Relaxed structures from a DFT study of one Ir atom on free-standing monolayer 1T-PtSe2 with one Pt vacancy

They can include metastable forms and reference structures, such as a clean host or a free molecule. Learned potentials proposed many of the starting structures, and made any amorphous part.

A slab (IrPt15Se32, net moment 3 μB), relaxed in r2SCAN+rVV10:
48
Lattice="14.737 0 0 -7.3685 12.7626 0 0 0 17" pbc="T T F"
Se 12.756 1.142 6.906
Se 1.939 1.163 6.904
Se 3.723 4.213 6.886
Se 7.289 4.262 6.932
Se 5.569 7.411 6.948
Se 5.507 0.992 7.044
Se -0.035 4.283 6.995
Se 1.803 7.438 6.973
Se 3.689 10.575 7.015
Se -1.891 7.438 7.058
Se 9.211 7.476 7.122
Se -3.843 10.619 7.104
Se -0.053 10.609 7.05
Se 9.282 1.027 7.152
Se 11.075 4.134 7.158
Se 7.287 12.562 7.583
Pt 3.68 6.341 8.244
Pt 1.879 3.217 8.278
Pt 5.532 3.156 8.301
Pt 7.367 6.325 8.339
Pt -0.021 6.389 8.346
Pt 1.824 9.536 8.342
Pt 3.581 0.005 8.381
Pt 9.171 3.161 8.369
Pt 11.044 6.342 8.414
Pt 5.499 9.408 8.386
Pt -1.933 9.566 8.374
Pt 3.749 12.631 8.45
Pt -0.022 12.716 8.401
Pt -1.722 3.159 8.463
Pt 9.115 9.548 8.492
Se 1.864 5.315 9.606
Se 5.495 5.279 9.605
Se 7.351 2.108 9.687
Se 3.683 2.155 9.657
Se -1.822 5.296 9.713
Se 9.191 5.254 9.706
Se 3.563 8.368 9.669
Se 7.315 8.424 9.706
Se -0.039 8.495 9.688
Se -1.95 11.701 9.688
Se 1.847 11.652 9.693
Ir 14.286 0.22 9.8
Se -3.646 8.445 9.777
Se -5.636 11.694 9.849
Se 0.226 2.52 9.961
Se 5.255 11.241 9.963
Se 11.992 1.558 10.114

A slab (IrPt15Se32, net moment 1 μB), relaxed in r2SCAN+rVV10:
48
Lattice="14.737 0 0 -7.3685 12.7626 0 0 0 17" pbc="T T F"
Se 5.561 1.045 6.404
Se 9.183 1.046 6.404
Se 1.878 1.079 6.419
Se 12.867 1.079 6.419
Se 3.69 4.207 6.434
Se 7.372 4.154 6.416
Se 11.055 4.207 6.435
Se -1.844 7.409 6.438
Se 1.851 7.409 6.438
Se 0.004 10.59 6.433
Se 0.004 4.222 6.47
Se 5.572 7.434 6.48
Se 9.172 7.434 6.48
Se -3.766 10.588 6.466
Se 3.773 10.587 6.465
Se 7.372 12.431 7.271
Pt 0.004 12.724 7.748
Pt 5.532 3.138 7.759
Pt 9.213 3.138 7.76
Pt -1.824 3.161 7.802
Pt 1.832 3.161 7.801
Pt 3.687 6.341 7.77
Pt 7.372 6.305 7.788
Pt 11.057 6.341 7.771
Pt 0.004 6.357 7.773
Pt -1.866 9.541 7.756
Pt 1.873 9.541 7.755
Pt -3.696 12.74 7.754
Pt 3.704 12.739 7.754
Pt 5.531 9.483 7.878
Pt 9.213 9.484 7.878
Se 3.69 2.084 9.101
Se 7.372 2.076 9.095
Se 11.055 2.084 9.101
Se -1.833 5.28 9.097
Se 1.841 5.28 9.096
Se 5.523 5.26 9.095
Se 9.221 5.26 9.095
Se -3.609 8.432 9.135
Se 3.616 8.431 9.135
Se 0.004 8.486 9.09
Se -1.871 11.679 9.064
Se 1.879 11.679 9.063
Se -5.64 11.524 9.201
Se 5.645 11.522 9.201
Se 0.005 2.374 9.294
Se 7.372 8.606 9.269
Ir 7.371 10.71 10.596

A slab (IrPt15Se32, net moment 3 μB), relaxed in r2SCAN+rVV10:
48
Lattice="14.737 0 0 -7.3685 12.7626 0 0 0 17" pbc="T T F"
Se 5.519 1.025 7.145
Se 9.225 1.025 7.145
Se 1.98 1.112 7.059
Se 12.764 1.111 7.059
Se 0.004 4.21 7.135
Se 3.695 4.201 7.121
Se 11.05 4.2 7.121
Se -1.84 7.406 7.121
Se 1.847 7.406 7.121
Ir 7.372 10.473 7.134
Se 0.004 10.612 7.121
Se 7.372 4.226 7.156
Se 5.576 7.454 7.162
Se 9.168 7.454 7.162
Se -3.739 10.594 7.154
Se 3.746 10.594 7.154
Se 7.372 12.419 8.219
Pt 3.686 6.343 8.449
Pt 11.058 6.344 8.449
Pt -1.845 9.534 8.445
Pt 1.852 9.534 8.445
Pt 1.838 3.148 8.474
Pt 12.906 3.148 8.474
Pt 5.528 3.153 8.473
Pt 9.216 3.153 8.473
Pt 0.004 6.343 8.456
Pt 7.372 6.348 8.502
Pt -3.684 12.728 8.473
Pt 0.004 12.724 8.469
Pt 3.691 12.728 8.473
Pt 5.515 9.526 8.57
Pt 9.229 9.526 8.57
Se 3.688 2.09 9.803
Se 7.372 2.088 9.8
Se 11.057 2.09 9.802
Se -1.848 5.29 9.775
Se 1.855 5.29 9.775
Se 5.516 5.281 9.797
Se 9.228 5.281 9.797
Se -3.603 8.427 9.834
Se 3.61 8.427 9.834
Se 0.004 8.479 9.764
Se -1.853 11.65 9.789
Se 1.861 11.65 9.789
Se 0.004 2.371 9.941
Se 7.372 8.465 9.866
Se -5.415 11.601 9.887
Se 5.423 11.6 9.886

A slab (IrPt15Se32, net moment 3 μB), relaxed in r2SCAN+rVV10:
48
Lattice="14.737 0 0 -7.3685 12.7626 0 0 0 17" pbc="T T F"
Se 2.156 1.158 6.896
Se 12.578 1.158 6.896
Se 5.552 1.08 7.098
Se 9.179 1.08 7.098
Se -0.002 4.158 7.136
Se 3.7 4.257 7.18
Se 7.366 4.281 7.212
Se 11.033 4.257 7.18
Se -1.853 7.382 7.204
Se 1.849 7.382 7.204
Se -3.773 10.548 7.243
Se 3.768 10.548 7.242
Se -0.002 10.576 7.169
Se 7.364 12.432 7.164
Se 5.557 7.497 7.331
Se 9.176 7.498 7.331
Pt 1.843 3.066 8.43
Pt 12.89 3.066 8.43
Pt 3.638 12.735 8.45
Pt 5.529 3.173 8.496
Pt 9.203 3.173 8.496
Pt -0.002 6.288 8.492
Pt -1.853 9.515 8.515
Pt 1.849 9.515 8.514
Pt -3.643 12.735 8.451
Pt -0.002 12.726 8.466
Pt 3.672 6.34 8.57
Pt 11.06 6.34 8.57
Pt 7.366 6.371 8.624
Pt 5.517 9.545 8.763
Pt 9.216 9.545 8.764
Ir 7.368 12.246 9.424
Se -0.002 1.885 9.792
Se 3.693 2.078 9.795
Se 7.366 2.085 9.802
Se 11.039 2.077 9.794
Se -1.801 5.161 9.82
Se 1.796 5.161 9.821
Se -0.002 8.426 9.83
Se -1.845 11.677 9.791
Se 1.842 11.677 9.79
Se 5.512 5.262 9.892
Se 9.22 5.262 9.892
Se -3.584 8.425 9.932
Se 3.58 8.425 9.931
Se 7.366 8.486 10.028
Se -5.198 11.609 10.104
Se 5.196 11.61 10.101

A slab (IrPt15Se32, net moment 3 μB), relaxed in r2SCAN+rVV10:
48
Lattice="14.737 0 0 -7.3685 12.7626 0 0 0 17" pbc="T T F"
Se 1.81 1.13 7.119
Se 12.929 1.036 7.205
Se 5.478 1.06 7.18
Se 9.191 1.057 7.181
Se 7.367 4.244 7.178
Se 11.049 4.237 7.178
Se -0.008 4.268 7.168
Se 3.699 4.285 7.152
Se -1.85 7.449 7.179
Se 9.215 7.423 7.176
Se 1.843 7.458 7.167
Se 5.537 7.454 7.171
Se -3.714 10.633 7.179
Se -0.019 10.64 7.168
Se 3.693 10.643 7.17
Se 7.41 10.634 7.181
Ir 0.102 0 8.5
Pt 3.615 0.001 8.5
Pt 7.331 0.001 8.5
Pt 11.059 0.001 8.5
Pt -1.828 3.176 8.501
Pt 1.847 3.223 8.475
Pt 5.511 3.19 8.494
Pt 9.208 3.18 8.509
Pt -0.002 6.391 8.497
Pt 3.689 6.402 8.494
Pt 7.367 6.374 8.502
Pt 11.057 6.363 8.505
Pt 9.216 9.542 8.524
Pt -1.857 9.575 8.505
Pt 1.839 9.585 8.49
Pt 5.54 9.588 8.498
Se 0.043 2.131 9.818
Se 3.654 2.132 9.82
Se 7.349 2.125 9.832
Se 11.062 2.122 9.829
Se -1.831 5.31 9.828
Se 1.847 5.342 9.823
Se 5.518 5.316 9.82
Se 9.211 5.306 9.832
Se -3.67 8.48 9.847
Se -0.001 8.521 9.821
Se 3.68 8.528 9.821
Se 7.36 8.497 9.831
Se -1.89 11.705 9.819
Se 1.822 11.708 9.818
Se 5.56 11.728 9.795
Se -5.558 11.635 9.88

A slab (IrPt15Se32, net moment 3 μB), relaxed in r2SCAN+rVV10:
48
Lattice="14.737 0 0 -7.3685 12.7626 0 0 0 17" pbc="T T F"
Se 9.133 1.107 6.481
Se 10.978 4.241 6.509
Se -1.847 7.421 6.53
Se 5.392 1.051 6.63
Se -0.006 4.193 6.582
Se 3.638 4.216 6.637
Se 7.283 4.266 6.596
Se 1.841 7.412 6.552
Se 5.53 7.51 6.632
Se 9.116 7.522 6.612
Se -0.015 10.599 6.553
Se 3.721 10.619 6.581
Se 12.911 0.975 6.65
Se -3.711 10.6 6.705
Se 1.66 0.815 7.005
Pt 11.013 6.37 7.838
Pt -0.037 12.753 7.845
Pt 9.15 3.195 7.871
Pt 12.834 3.184 7.87
Pt -0.009 6.345 7.874
Pt 3.665 6.38 7.919
Pt 7.325 6.397 7.947
Pt -1.811 9.515 7.927
Pt 1.848 9.551 7.875
Pt 3.583 12.756 7.864
Pt 1.787 3.141 8.006
Pt 5.469 3.173 7.961
Pt 5.516 9.6 8.002
Pt -5.43 9.494 8.137
Pt -3.655 12.674 8.12
Ir 14.473 0.066 8.391
Se 7.343 2.095 9.214
Se 10.98 2.122 9.18
Se -1.887 5.328 9.184
Se 1.816 5.322 9.235
Se 9.191 5.316 9.21
Se 0.037 8.446 9.223
Se 3.622 8.482 9.246
Se 1.767 11.691 9.175
Se -0.134 2.261 9.312
Se 5.495 5.315 9.268
Se -3.55 8.354 9.279
Se 7.346 8.535 9.312
Se -1.695 11.621 9.296
Se 3.652 2.1 9.354
Se 5.212 11.667 9.366
Se -4.752 11.211 9.815
Se -6.7 12.178 10.519

A slab (IrPt15Se32, net moment 3 μB), relaxed in r2SCAN+rVV10:
48
Lattice="14.737 0 0 -7.3685 12.7626 0 0 0 17" pbc="T T F"
Se 5.569 7.332 6.534
Se 9.166 7.33 6.535
Se 7.367 4.111 6.646
Se -1.843 7.38 6.595
Se 1.839 7.38 6.593
Se -3.736 10.588 6.648
Se -0.002 10.57 6.649
Se 3.733 10.588 6.647
Se 5.495 0.971 6.698
Se 9.236 0.972 6.697
Se 3.667 4.118 6.669
Se 11.066 4.121 6.67
Se -0.002 4.195 6.721
Se 1.678 0.922 6.973
Se 13.054 0.921 6.969
Pt 3.702 6.321 7.909
Pt 7.367 6.265 7.917
Pt 11.032 6.322 7.912
Pt 5.527 9.431 7.943
Pt 9.207 9.431 7.943
Pt -1.863 9.505 7.947
Pt 1.86 9.504 7.946
Pt 5.517 3.089 8.009
Pt 9.216 3.09 8.01
Pt -0.002 6.356 7.97
Pt -0.002 12.673 8.002
Pt 1.832 3.178 8.113
Pt 12.899 3.178 8.113
Pt -3.705 12.66 8.071
Pt 3.701 12.659 8.07
Ir 7.366 12.441 8.319
Se -3.682 8.408 9.233
Se 3.679 8.407 9.231
Se 7.368 8.389 9.22
Se 7.366 2.038 9.332
Se 5.522 5.253 9.271
Se 9.21 5.254 9.273
Se -1.887 5.387 9.32
Se 1.884 5.389 9.319
Se -0.001 8.467 9.28
Se -1.83 11.594 9.323
Se 1.827 11.594 9.323
Se 3.676 2.048 9.393
Se 11.057 2.047 9.393
Se -5.423 11.394 9.389
Se 5.418 11.394 9.391
Se -0.003 2.87 9.764
Se -0.014 0.696 10.466

A slab (IrPt15Se32, net moment 3 μB), relaxed in r2SCAN+rVV10:
48
Lattice="14.737 0 0 -7.3685 12.7626 0 0 0 17" pbc="T T F"
Se 2.104 1.144 6.944
Se 12.628 1.144 6.944
Se 5.561 1.066 7.123
Se 9.172 1.066 7.123
Se -0.002 4.19 7.102
Se 3.717 4.217 7.12
Se 11.016 4.217 7.12
Se -0.002 10.614 7.137
Se 7.366 12.426 7.068
Se 7.366 4.324 7.235
Se -1.837 7.386 7.163
Se 1.832 7.386 7.163
Se -3.71 10.532 7.223
Se 3.706 10.532 7.223
Se 5.533 7.489 7.298
Se 9.199 7.489 7.299
Pt 1.836 3.115 8.42
Pt 12.896 3.115 8.42
Pt -3.666 12.738 8.436
Pt 3.662 12.738 8.436
Pt 5.538 3.18 8.491
Pt 9.195 3.18 8.491
Pt -0.002 6.301 8.474
Pt 3.658 6.313 8.503
Pt 11.075 6.313 8.503
Pt -1.817 9.508 8.495
Pt 1.813 9.508 8.495
Pt -0.002 12.729 8.482
Pt 7.366 6.416 8.594
Pt -5.349 9.479 8.752
Pt 5.345 9.479 8.752
Ir 7.366 11.172 8.897
Se 3.688 2.093 9.773
Se 7.366 2.096 9.825
Se 11.045 2.093 9.773
Se -0.002 2.253 9.84
Se -1.812 5.193 9.793
Se 1.808 5.193 9.793
Se -0.002 8.424 9.816
Se -1.854 11.667 9.79
Se 1.85 11.667 9.79
Se 5.502 5.291 9.86
Se 9.231 5.291 9.86
Se -3.459 8.32 9.947
Se 3.454 8.32 9.947
Se -5.27 11.619 9.979
Se 5.265 11.619 9.979
Se 7.366 8.615 10.056

A slab (IrPt15Se32, net moment 3 μB), relaxed in r2SCAN+rVV10:
48
Lattice="14.737 0 0 -7.3685 12.7626 0 0 0 17" pbc="T T F"
Ir -0.07 0.156 6.713
Se 2.032 1.167 7.055
Se 12.61 1.168 7.08
Se -0.012 4.216 7.307
Se 3.71 4.245 7.313
Se 11.024 4.209 7.322
Se -3.648 10.534 7.334
Se 5.49 1.011 7.359
Se 9.166 1.029 7.355
Se 7.35 4.229 7.365
Se -1.817 7.395 7.359
Se 1.865 7.437 7.371
Se 9.225 7.375 7.355
Se 5.598 7.53 7.407
Se 0.023 10.595 7.39
Se 3.748 10.617 7.429
Se 7.512 11.018 7.907
Pt 1.825 3.141 8.609
Pt 12.894 3.149 8.643
Pt -3.763 12.703 8.611
Pt 5.506 3.149 8.677
Pt 9.195 3.156 8.682
Pt 0.022 6.329 8.673
Pt 11.076 6.317 8.68
Pt 3.714 6.381 8.681
Pt 7.382 6.35 8.707
Pt -5.418 9.445 8.703
Pt -1.815 9.513 8.7
Pt 1.87 9.545 8.729
Pt -0.03 12.716 8.713
Pt 3.663 12.748 8.71
Pt 5.555 9.637 8.854
Se -5.648 11.653 9.867
Se 3.63 2.061 9.952
Se 7.344 2.091 10.015
Se 11.053 2.116 10
Se -1.804 5.237 9.994
Se 1.866 5.245 9.966
Se 5.525 5.28 10.004
Se 9.227 5.27 10.012
Se 0.029 8.448 10.027
Se 3.717 8.487 10.043
Se -1.921 11.649 10.013
Se 1.847 11.681 10.044
Se -0.007 2.315 10.06
Se -3.59 8.398 10.065
Se 7.44 8.461 10.077
Se 5.188 11.63 10.287

A slab (IrPt15Se32, net moment 3 μB), relaxed in r2SCAN+rVV10:
48
Lattice="14.737 0 0 -7.3685 12.7626 0 0 0 17" pbc="T T F"
Se -6.751 12.616 6.587
Se 2.408 1.292 6.958
Se -0.026 4.179 7.289
Se 12.746 0.922 7.396
Se 5.634 1.054 7.404
Se 11.02 4.211 7.42
Se 3.765 4.305 7.38
Se -1.874 7.398 7.37
Se 1.848 7.416 7.434
Se -3.773 10.593 7.376
Se 9.215 0.999 7.511
Se 7.393 4.251 7.462
Se 5.542 7.524 7.546
Se 9.154 7.455 7.463
Se -0.002 10.594 7.458
Se 3.718 10.58 7.585
Pt 3.701 0.001 8.628
Pt 1.867 3.115 8.555
Pt 12.891 3.083 8.651
Pt 5.549 3.18 8.748
Pt -0.027 6.304 8.672
Pt 11.031 6.348 8.734
Pt -1.893 9.522 8.709
Pt 9.216 3.155 8.79
Pt 3.675 6.364 8.793
Pt 7.363 6.376 8.82
Pt 1.821 9.512 8.811
Pt 9.163 9.559 8.811
Ir 6.996 12.393 8.821
Pt -0.01 12.71 8.811
Pt 3.654 12.687 8.911
Pt 5.531 9.58 8.982
Se 0.031 1.889 9.796
Se -5.641 11.751 9.897
Se 3.668 2.101 9.981
Se -1.832 5.217 9.997
Se 1.77 5.173 9.998
Se -3.677 8.462 10.047
Se 7.357 2.098 10.117
Se 11.082 2.109 10.117
Se 5.514 5.286 10.117
Se 9.218 5.288 10.101
Se -0.077 8.402 10.061
Se -1.922 11.635 10.059
Se 3.591 8.421 10.189
Se 7.395 8.499 10.175
Se 1.757 11.609 10.191
Se 5.372 11.589 10.413

A slab (Pt15Se32), relaxed in r2SCAN+rVV10:
47
Lattice="14.737 0 0 -7.3685 12.7626 0 0 0 17" pbc="T T F"
Se 1.983 1.109 6.833
Se 12.715 1.109 6.833
Se 5.468 0.98 6.913
Se 9.231 0.98 6.913
Se -0.019 4.174 6.905
Se 3.643 4.17 6.919
Se 7.349 4.172 6.912
Se 11.055 4.17 6.919
Se -1.876 7.373 6.854
Se 1.838 7.373 6.854
Se 5.539 7.423 6.939
Se 9.16 7.422 6.939
Se -3.792 10.569 6.891
Se -0.019 10.581 6.856
Se 3.754 10.569 6.89
Pt 5.497 3.111 8.23
Pt 9.201 3.111 8.23
Pt -0.019 6.331 8.189
Pt 3.672 6.319 8.209
Pt 11.026 6.319 8.209
Pt -1.887 9.511 8.164
Pt 1.849 9.511 8.164
Pt -3.737 12.692 8.247
Pt -0.019 12.696 8.204
Pt 3.698 12.692 8.247
Pt 1.816 3.125 8.269
Pt 12.883 3.125 8.269
Pt 7.349 6.303 8.251
Pt 5.538 9.469 8.311
Pt 9.16 9.469 8.311
Se 7.349 2.046 9.543
Se -0.019 8.46 9.496
Se -1.86 11.595 9.546
Se 1.822 11.595 9.546
Se 3.664 2.053 9.578
Se 11.034 2.053 9.578
Se 5.496 5.242 9.556
Se 9.203 5.242 9.556
Se -1.85 5.302 9.557
Se 1.812 5.302 9.557
Se -3.609 8.423 9.574
Se 3.571 8.423 9.574
Se 7.349 8.424 9.595
Se -0.019 2.417 9.743
Se -5.306 11.463 9.688
Se 5.267 11.463 9.688
Se 7.35 12.743 10.167
